Relaxed surfaces of AgV4O10 (Cm)

Miller indices refer to the conventional cell with roughly a = 11.8 Å, b = 3.7 Å, c = 9.2 Å, beta = 91.4°. A slab's termination, or an adsorbate's site, needn't be the most stable one. Unless it was free, the lattice is the bulk crystal's, which may come from another functional.

A (001) slab (1 Ag, 10 O and 4 V atoms, net moment 1 μB), relaxed in r2SCAN with the first 8 atoms held:
15
Lattice="3.6218 0 0 -1.8109 5.7598 0 0 0 21.6092" pbc="T T F"
O 1.811 0.317 6.013
O 0 2.414 6.293
O 1.811 3.99 6.308
V 1.811 1.989 6.669
V 0 4.414 6.681
O 1.811 1.735 8.249
O 0 4.676 8.266
Ag 0 0.29 9.389
O 1.811 0.888 10.948
O 1.811 4.145 10.971
V 1.811 0.819 12.555
V 1.811 4.21 12.556
O 0 0.435 12.951
O 0 4.612 13
O 1.811 2.508 13.126

A (001) slab with CO added as an adsorbate (2 Ag, 1 C, 21 O and 8 V atoms, net moment 2 μB), relaxed in r2SCAN with the first 16 atoms held:
32
Lattice="1.8109 5.7598 0 -7.2437 0 0 0 0 21.6092" pbc="T T F"
O -5.433 0.317 6.013
O -1.811 0.317 6.013
O -3.622 2.414 6.293
O 0 2.414 6.293
O -5.433 3.99 6.308
O -1.811 3.99 6.308
V -5.433 1.989 6.669
V -1.811 1.989 6.669
V -3.622 4.414 6.681
V 0 4.414 6.681
O -5.433 1.735 8.249
O -1.811 1.735 8.249
O -3.622 4.676 8.266
O 0 4.676 8.266
Ag -3.622 0.29 9.389
Ag 0 0.29 9.389
O -1.81 0.884 10.94
O -5.436 4.135 10.94
O -5.427 0.871 10.965
O -1.801 4.127 10.959
V -1.807 0.808 12.547
V -5.429 4.199 12.526
V -1.808 4.196 12.542
V -5.43 0.802 12.573
O -3.598 0.422 12.944
O -0.018 0.417 12.945
O -3.605 4.588 12.971
O -0.009 4.597 12.981
O -5.433 2.516 13.108
O -1.804 2.495 13.128
C -5.392 0.955 15.544
O -5.324 1.512 16.52

A (001) slab with CO added as an adsorbate (2 Ag, 1 C, 21 O and 8 V atoms, net moment 2 μB), relaxed in r2SCAN with the first 14 atoms held:
32
Lattice="1.8109 5.7598 0 -7.2437 0 0 0 0 21.6092" pbc="T T F"
O -5.433 2.401 6.021
O -1.811 2.401 6.021
O -3.622 0.318 6.186
O 0 0.318 6.186
O -3.622 4.494 6.166
O 0 4.494 6.166
V -5.433 0.709 6.573
V -1.811 0.709 6.573
V -5.433 4.098 6.615
V -1.811 4.098 6.615
O -5.433 0.789 8.18
O -1.811 0.789 8.18
O -5.433 4.034 8.202
O -1.811 4.034 8.202
Ag -3.614 0.208 9.746
Ag 0.025 0.21 9.747
O -5.406 1.718 10.861
O -1.763 1.721 10.872
O -3.588 4.653 10.895
O 0.032 4.661 10.861
V -5.398 1.98 12.44
V -1.774 1.978 12.449
V 0.034 4.403 12.448
V -3.588 4.398 12.482
O -3.578 2.4 12.808
O 0.027 2.403 12.827
O -5.416 3.979 12.827
O -1.759 3.982 12.828
O -5.398 0.333 13.115
O -1.775 0.31 13.116
C -3.578 4.412 15.476
O -3.549 4.932 16.473
